Relaxed crystal structures

Sr5Ru3 (I4/mcm), relaxed in r2SCAN:
{"group": "I4/mcm", "cell": {"a": 7.93, "c": 15.676}, "sites": [["Sr", "4c", 0, 0, 0], ["Sr", "16l", 0.1778, 0.6778, 0.1461], ["Ru", "4a", 0, 0, 0.25], ["Ru", "8h", 0.3971, 0.8971, 0]]}

Sr5Ru3 (P-3), relaxed in r2SCAN:
{"group": "P-3", "cell": {"a": 4.57, "c": 78.553}, "sites": [["Ru", "6g", 0.3336, 0.0007, 0.0137], ["Ru", "6g", 0.6719, 0.0049, 0.0406], ["Sr", "2d", "1/3", "2/3", 0.0756], ["Sr", "2d", "2/3", "1/3", 0.122], ["Sr", "2c", 0, 0, 0.1665], ["Sr", "2d", "1/3", "2/3", 0.2111], ["Sr", "2d", "2/3", "1/3", 0.2557], ["Sr", "2c", 0, 0, 0.3002], ["Sr", "2d", "1/3", "2/3", 0.3447], ["Sr", "2d", "2/3", "1/3", 0.3891], ["Sr", "2c", 0, 0, 0.4334], ["Sr", "2d", "1/3", "2/3", 0.4777]]}

Sr5Ru3 (P321), relaxed in r2SCAN:
{"group": "P321", "cell": {"a": 4.591, "c": 175.629}, "sites": [["Ru", "3e", 0.6667, 0, 0], ["Ru", "6g", 0.3332, 0, 0.0122], ["Ru", "6g", 0.6666, 0, 0.0246], ["Ru", "6g", 0.3333, 0.0003, 0.0368], ["Ru", "6g", 0.6709, 0.0043, 0.0488], ["Sr", "2d", "1/3", "2/3", 0.0644], ["Sr", "2c", 0, 0, 0.0852], ["Sr", "2d", "2/3", "1/3", 0.1051], ["Sr", "2d", "1/3", "2/3", 0.125], ["Sr", "2c", 0, 0, 0.1449], ["Sr", "2d", "2/3", "1/3", 0.1647], ["Sr", "2d", "1/3", "2/3", 0.1845], ["Sr", "2c", 0, 0, 0.2042], ["Sr", "2d", "2/3", "1/3", 0.2238], ["Sr", "2d", "1/3", "2/3", 0.2434], ["Sr", "2c", 0, 0, 0.263], ["Sr", "2d", "2/3", "1/3", 0.2826], ["Sr", "2d", "1/3", "2/3", 0.3023], ["Sr", "2c", 0, 0, 0.3221], ["Sr", "2d", "2/3", "1/3", 0.3419], ["Sr", "2d", "1/3", "2/3", 0.3617], ["Sr", "2c", 0, 0, 0.3813], ["Sr", "2d", "2/3", "1/3", 0.401], ["Sr", "2d", "1/3", "2/3", 0.4208], ["Sr", "2c", 0, 0, 0.4407], ["Sr", "2d", "2/3", "1/3", 0.4605], ["Sr", "2d", "1/3", "2/3", 0.4803], ["Sr", "1b", 0, 0, 0.5]]}

Sr5Ru3 (R-3m), relaxed in r2SCAN:
{"group": "R-3m", "cell": {"a": 4.166, "c": 119.527}, "sites": [["Sr", "6c", 0, 0, 0.019], ["Sr", "6c", 0, 0, 0.1518], ["Sr", "6c", 0, 0, 0.2112], ["Sr", "6c", 0, 0, 0.3864], ["Sr", "6c", 0, 0, 0.4242], ["Ru", "6c", 0, 0, 0.0715], ["Ru", "6c", 0, 0, 0.2606], ["Ru", "6c", 0, 0, 0.3335]]}
